Relaxed surfaces of KSbAgLiSe4 (I-4)

Miller indices refer to the conventional cell with roughly a = 7.1 Å, c = 8.7 Å. A slab's termination, or an adsorbate's site, needn't be the most stable one. Unless it was free, the lattice is the bulk crystal's, which may come from another functional.

A (100) slab (4 Ag, 4 K, 4 Li, 4 Sb and 16 Se atoms), relaxed in r2SCAN+rVV10:
32
Lattice="7.0956 0 0 0 8.6814 0 0 0 29.1568" pbc="T T F"
Se 5.486 2.982 7.727
Se 1.374 5.828 7.756
K 7.03 0.019 9.056
Sb 7.01 4.386 9.091
Li 3.181 5.772 9.537
Ag 3.761 2.725 9.609
Se 1.406 2.954 10.581
Se 5.544 5.763 10.6
Se 2.045 7.337 11.299
Se 5.142 1.331 11.445
Ag 7.043 6.563 12.736
Li 0.096 2.17 12.795
Sb 3.55 8.654 12.801
K 3.557 4.304 12.905
Se 2.135 1.44 14.231
Se 4.904 7.176 14.275
Se 5.739 2.836 14.882
Se 1.412 5.78 14.926
K 7.086 8.645 16.252
Ag 3.6 2.222 16.421
Sb 7.093 4.313 16.356
Li 3.452 6.511 16.362
Se 5.501 5.672 17.712
Se 1.503 2.996 17.858
Se 5.099 1.423 18.557
Se 2.142 7.294 18.576
Ag 6.883 7.066 19.548
Li 0.367 1.431 19.62
Sb 3.633 0.045 20.065
K 3.614 4.36 20.101
Se 2.174 1.488 21.401
Se 5.158 7.323 21.429

A (001) slab (3 Ag, 3 K, 3 Li, 3 Sb and 12 Se atoms), relaxed in r2SCAN+rVV10 with the first 10 atoms held:
24
Lattice="7.0956 0 0 0 7.0956 0 0 0 28.5821" pbc="T T F"
Ag 3.548 0 12.121
Li 0 3.548 12.121
Se 2.071 2.133 12.87
Se 5.025 4.963 12.87
K 0 0 14.291
Sb 3.548 3.548 14.291
Se 4.963 2.071 15.712
Se 2.133 5.025 15.712
Li 3.548 0 16.461
Ag 0 3.548 16.461
Se 1.398 1.501 8.456
Se 5.697 5.595 8.456
Ag 0 3.548 8.694
Sb 0 0 9.869
K 3.548 3.548 10.04
Se 5.677 1.449 11.331
Se 1.418 5.647 11.331
Se 1.437 1.432 17.301
Se 5.659 5.663 17.301
K 3.548 3.548 18.569
Sb 0 0 18.807
Li 0 3.548 19.361
Se 5.762 1.573 20.137
Se 1.333 5.523 20.137

A (101) slab (6 Ag, 6 K, 6 Li, 6 Sb and 24 Se atoms), relaxed in r2SCAN+rVV10 with the first 22 atoms held:
48
Lattice="6.6344 0 0 0.9544 11.9917 0 0 0 32.0419" pbc="T T F"
Se 2.832 0.659 12.522
Se 6.626 6.655 12.522
K 0.954 3.595 13.274
K 4.749 9.59 13.274
Se 4.132 4.108 13.978
Se 1.292 10.103 13.978
Ag 4.272 1.495 14.647
Ag 1.432 7.491 14.647
Se 6.692 1.711 15.825
Se 3.852 7.707 15.825
Sb 4.749 5.392 16.021
Sb 1.909 11.388 16.021
Se 0.59 5.499 16.265
Se 4.385 11.495 16.265
Li 1.432 3.293 17.394
Li 5.226 9.288 17.394
Se 3.786 4.253 18.016
Se 0.946 10.249 18.016
K 4.749 1.193 18.768
K 1.909 7.189 18.768
Se 1.292 1.706 19.472
Se 5.087 7.702 19.472
K 6.427 0.144 7.955
Se 3.062 0.413 8.482
Se 6.522 6.49 8.584
Ag 6.935 4.278 9.81
Ag 4.121 10.155 9.761
Se 2.962 4.16 10.151
Se 6.758 10.14 10.385
Sb 3.685 1.823 10.477
Sb 0.871 7.751 10.453
Se 3.368 7.863 10.587
Se 6.201 1.944 10.66
Li 4.316 5.687 11.79
Li 1.421 11.729 11.955
Ag 5.269 5.08 20.124
Ag 2.439 11.12 20.142
Se 4.935 11.3 21.333
Se 1.034 5.251 21.371
Sb 5.781 8.942 21.528
Sb 1.949 2.945 21.57
Se 1.64 9.077 21.691
Se 4.398 3.268 21.868
Li 5.632 1.089 22.174
Li 2.872 6.804 22.263
Se 1.015 1.708 23.498
Se 4.853 7.853 23.526
K 3.188 10.722 24.006

A (301) slab (5 Ag, 5 K, 5 Li, 5 Sb and 20 Se atoms), relaxed in r2SCAN+rVV10 with the first 17 atoms held:
40
Lattice="7.0956 0 0 3.5478 13.4968 0 0 0 28.2251" pbc="T T F"
Sb 7.096 10.699 11.86
Se 2.133 4.596 12.344
Li 3.548 12.793 12.431
Se 8.511 8.94 12.912
K 3.548 1.39 13.001
Se 5.025 7.321 13.151
Ag 7.096 3.484 13.572
Se 5.619 11.698 13.599
Sb 3.548 5.578 14.142
Se 9.228 12.972 14.626
Li 7.096 7.672 14.713
Se 4.963 3.819 15.194
K 3.548 9.766 15.283
Se 1.477 2.201 15.433
Se 2.071 6.577 15.881
Ag 7.096 11.86 15.854
Sb 7.096 0.458 16.424
Se 5.592 1.442 7.709
Se 1.43 4.237 8.451
K 3.749 12.061 8.458
Ag 3.806 0.792 9.443
Sb 7.072 2.513 9.406
Se 5.602 9.756 10.054
Li 3.24 3.802 10.204
Se 1.467 0.752 10.493
K 7.085 6.507 10.731
Se 8.649 12.357 10.822
Se 5.591 3.395 11.218
Ag 3.716 9.169 11.747
Li 3.758 1.938 16.556
Se 5.645 7.689 16.868
Se 5.073 12.299 17.472
K 7.096 4.631 17.655
Se 8.506 10.5 17.716
Se 5.639 1.449 18.133
Ag 3.593 7.853 18.655
Sb 7.038 8.704 18.693
Li 3.638 10.873 18.997
Se 8.502 6.998 19.715
Se 5.237 9.362 20.271
